Relaxed surfaces of MgK2Cl4 (Fd-3m)

Miller indices refer to the conventional cell with roughly a = 11.9 Å. A slab's termination, or an adsorbate's site, needn't be the most stable one. Unless it was free, the lattice is the bulk crystal's, which may come from another functional.

A (100) slab (16 Cl, 8 K and 4 Mg atoms), relaxed in r2SCAN+rVV10 with the first 8 atoms held:
28
Lattice="8.3669 0 0 0 8.3669 0 0 0 27.3926" pbc="T T F"
Mg 2.092 0 12.217
Cl 0.167 0 13.578
Cl 4.016 0 13.578
K 6.275 2.092 13.696
K 6.275 6.275 13.696
Cl 0.167 4.183 13.815
Cl 4.016 4.183 13.815
Mg 2.092 4.183 15.175
Cl 4.427 6.45 7.84
Cl 8.124 6.45 7.84
K 2.092 8.182 8.32
Mg 6.275 7.37 8.929
Cl 6.275 1.285 9.549
K 0.11 4.144 10.237
K 4.073 4.144 10.237
Cl 2.092 1.807 10.665
Cl 6.275 6.003 10.864
Cl 2.092 6.436 10.89
Cl 6.275 1.82 16.529
Cl 2.092 2.253 16.503
Cl 2.092 5.991 16.727
K 0.11 8.328 17.155
K 4.073 8.328 17.155
Cl 6.275 5.469 17.844
Mg 6.275 3.187 18.464
K 2.092 3.999 19.073
Cl 4.427 2.267 19.552
Cl 8.124 2.267 19.552

A (100) slab (16 Cl, 8 K and 4 Mg atoms), relaxed in r2SCAN+rVV10 with the first 8 atoms held:
28
Lattice="8.3669 0 0 0 8.3669 0 0 0 27.2742" pbc="T T F"
Mg 6.275 4.183 12.217
Cl 4.351 4.183 13.578
Cl 8.199 4.183 13.578
K 2.092 2.092 13.696
K 2.092 6.275 13.696
Cl 4.351 0 13.815
Cl 8.199 0 13.815
Mg 6.275 0 15.175
Cl 0.217 4.183 7.232
Cl 3.966 4.183 7.232
K 6.275 2.361 7.739
K 6.275 6.006 7.739
Mg 2.092 4.183 8.734
Cl 2.092 2.106 9.821
Cl 2.092 6.261 9.821
Cl 6.275 2.3 10.622
Cl 6.275 6.067 10.622
K 4.216 0 10.978
K 8.334 0 10.978
Cl 6.275 2.179 15.947
Cl 6.275 6.188 15.947
Cl 2.092 2.153 16.559
Cl 2.092 6.214 16.559
K 4.302 4.183 17.227
K 8.248 4.183 17.227
Mg 2.092 0 17.745
Cl 4.208 0 18.575
Cl 8.342 0 18.575

A (111) slab (32 Cl, 16 K and 8 Mg atoms), relaxed in r2SCAN+rVV10 with the first 26 atoms held:
56
Lattice="8.3669 0 0 0 14.4919 0 0 0 29.2231" pbc="T T F"
Mg 2.092 6.038 12.05
Mg 6.275 13.284 12.05
Cl 2.092 1.208 12.699
Cl 6.275 8.454 12.699
Cl 6.275 1.014 12.835
Cl 0.167 4.927 12.835
Cl 4.016 4.927 12.835
Cl 2.092 8.26 12.835
Cl 4.351 12.173 12.835
Cl 8.199 12.173 12.835
K 0 2.415 14.612
K 4.183 2.415 14.612
K 6.275 6.038 14.612
K 0 9.661 14.612
K 4.183 9.661 14.612
K 2.092 13.284 14.612
Cl 2.092 3.816 16.388
Cl 0.167 7.149 16.388
Cl 4.016 7.149 16.388
Cl 6.275 11.062 16.388
Cl 4.351 14.395 16.388
Cl 8.199 14.395 16.388
Cl 6.275 3.623 16.525
Cl 2.092 10.869 16.525
Mg 2.092 6.038 17.173
Mg 6.275 13.284 17.173
K 0.185 14.271 7.83
K 3.463 4.539 8.669
K 4.726 11.37 8.982
Cl 1.091 2.245 9.129
Cl 7.201 9.6 9.139
Cl 4.607 1.892 9.528
Cl 5.997 5.92 9.462
Cl 2.379 13.269 9.565
Cl 3.732 8.775 9.711
Cl 6.593 13.438 9.744
Cl 1.38 6.107 9.845
Mg 2.655 0.996 10.43
Mg 5.882 8.065 10.37
K 7.038 3.393 10.757
K 1.26 10.305 10.776
K 6.25 8.325 18.194
K 2.6 1.206 18.325
Mg 6.772 3.786 18.833
Mg 1.953 10.889 18.893
Cl 1.817 6.427 19.422
Cl 5.794 13.143 19.457
Cl 0.504 3.029 19.697
Cl 3.791 9.697 19.727
Cl 0.022 9.888 19.778
Cl 1.818 13.098 19.816
Cl 5.269 2.215 19.85
Cl 6.092 5.744 19.87
K 7.82 0.404 20.49
K 3.447 4.496 20.705
K 6.01 10.805 21.19

A (210) slab (32 Cl, 16 K and 8 Mg atoms), relaxed in r2SCAN+rVV10 with the first 21 atoms held:
56
Lattice="11.8326 0 0 -5.9163 13.2292 0 0 0 26.0375" pbc="T T F"
Mg 10.354 1.984 11.14
Cl 0.118 6.562 11.643
Cl 8.993 0.159 11.749
K 5.916 0 11.802
K -2.958 6.615 11.802
Cl -3.077 13.07 11.855
Cl 5.798 6.668 11.961
Mg -4.437 11.245 12.463
Cl -0.118 2.593 12.966
K 2.958 2.646 13.125
K 0 9.26 13.125
Cl -3.077 9.419 13.072
Cl 3.077 9.102 13.178
Cl 6.035 2.699 13.284
Mg 4.437 7.276 13.786
Cl 6.035 11.853 14.289
K 0 5.292 14.448
Cl 3.077 5.451 14.395
K 2.958 11.906 14.448
Cl 8.756 5.133 14.501
Cl -0.118 11.959 14.606
Cl 3.943 9.862 6.896
Cl -3.545 11.586 7.608
Cl 0.755 6.153 7.838
K -1.708 4.616 8.046
K 1.196 9.302 7.957
K 5.174 12.115 8.233
K 5.525 8.014 8.67
Cl -3.199 7.744 8.792
K 2.801 1.166 8.952
Cl -0.333 1.791 9.078
Cl 5.711 1.406 9.161
Mg -3.013 10.062 9.279
Mg 1.705 6.07 9.995
Cl 2.955 7.988 9.985
Cl -0.878 10.397 10.159
Cl 2.809 4.029 10.297
Cl 6.629 10.386 10.406
Cl 8.942 3.821 10.619
K 5.89 3.966 10.586
Mg 7.404 3.283 15.155
Cl 8.691 1.397 15.656
Cl 5.634 7.708 15.751
Cl 3.012 1.373 15.932
K -0.148 1.491 15.854
K -3.215 7.722 16.003
Cl -0.201 8.431 16.058
Mg -1.864 12.6 16.257
Cl -3.218 10.755 16.633
Mg 0.496 10.536 16.727
K 5.675 10.376 16.968
Cl 6.311 3.971 17.052
Cl 0.455 4.072 17.09
K 3.387 4.376 17.222
Cl 2.739 10.579 17.158
Cl -0.417 12.214 18.078

A (310) slab (48 Cl, 24 K and 12 Mg atoms), relaxed in r2SCAN+rVV10 with the first 28 atoms held:
84
Lattice="11.8326 0 0 0 18.709 0 0 0 26.0746" pbc="T T F"
Cl 2.84 3.892 11.522
Cl 3.077 13.246 11.522
K 5.916 3.742 11.597
K 0 13.096 11.597
Cl 8.993 3.592 11.672
Cl 8.756 12.946 11.672
Cl 0.118 6.473 12.382
Cl 5.798 15.828 12.382
Mg 10.354 1.871 12.532
K 8.874 6.548 12.532
Mg 7.395 11.225 12.532
K 8.874 15.903 12.532
Cl 5.798 6.623 12.682
Cl 0.118 15.978 12.682
Cl 8.993 0.15 13.393
Cl 8.756 9.504 13.393
K 5.916 0 13.468
Cl 3.077 9.205 13.542
K 0 9.354 13.468
Cl 2.84 18.559 13.542
Cl 11.714 2.731 14.253
Cl 6.035 12.086 14.253
K 2.958 2.806 14.403
Mg 4.437 7.484 14.403
K 2.958 12.161 14.403
Mg 1.479 16.838 14.403
Cl 6.035 2.881 14.553
Cl 11.714 12.236 14.553
Cl 1.951 0.048 7.231
Cl 3.965 9.403 7.231
K 0.093 2.165 7.546
K 5.823 11.52 7.546
Cl 8.956 1.436 7.595
Cl 8.792 10.791 7.595
K 4.43 0.994 8.605
K 8.695 4.377 8.596
K 1.486 10.349 8.605
K 9.054 13.731 8.596
Cl 5.699 4.159 8.69
Cl 0.218 13.514 8.69
Cl 11.77 4.722 9.047
K 5.21 7.249 9.027
Cl 5.979 14.076 9.047
K 0.706 16.603 9.027
Cl 8.444 7.312 9.529
Cl 9.305 16.666 9.529
Mg 8.892 0.255 9.586
Mg 8.857 9.609 9.586
Cl 2.39 7.554 9.93
Cl 3.526 16.908 9.93
Cl 11.077 0.875 10.521
Cl 6.672 10.23 10.521
Cl 6.838 0.768 10.613
Mg 1.431 5.583 10.633
Cl 10.911 10.123 10.613
Mg 4.486 14.937 10.633
Cl 3.204 5.671 15.246
Cl 2.712 15.026 15.246
K 0.193 5.716 15.352
Cl 8.942 5.693 15.436
Cl 8.807 15.047 15.436
K 5.723 15.071 15.352
Mg 7.83 3.792 15.977
Mg 9.919 13.146 15.977
K 8.498 8.511 16.268
K 9.251 17.865 16.268
Cl 5.506 8.179 16.422
Cl 0.411 17.534 16.422
Cl 11.584 8.955 16.543
Cl 6.164 18.31 16.543
Mg 5.564 1.811 16.827
Cl 9.032 2.04 16.843
Mg 0.352 11.165 16.827
Cl 8.716 11.394 16.843
K 0.259 1.877 17.22
K 5.657 11.231 17.22
Cl 3.344 2.038 17.359
Cl 2.573 11.392 17.359
Cl 6.341 3.839 17.86
Cl 11.408 13.194 17.86
Cl 0.604 4.672 18.121
Cl 5.312 14.026 18.121
K 3.482 5.217 18.164
K 2.434 14.572 18.164
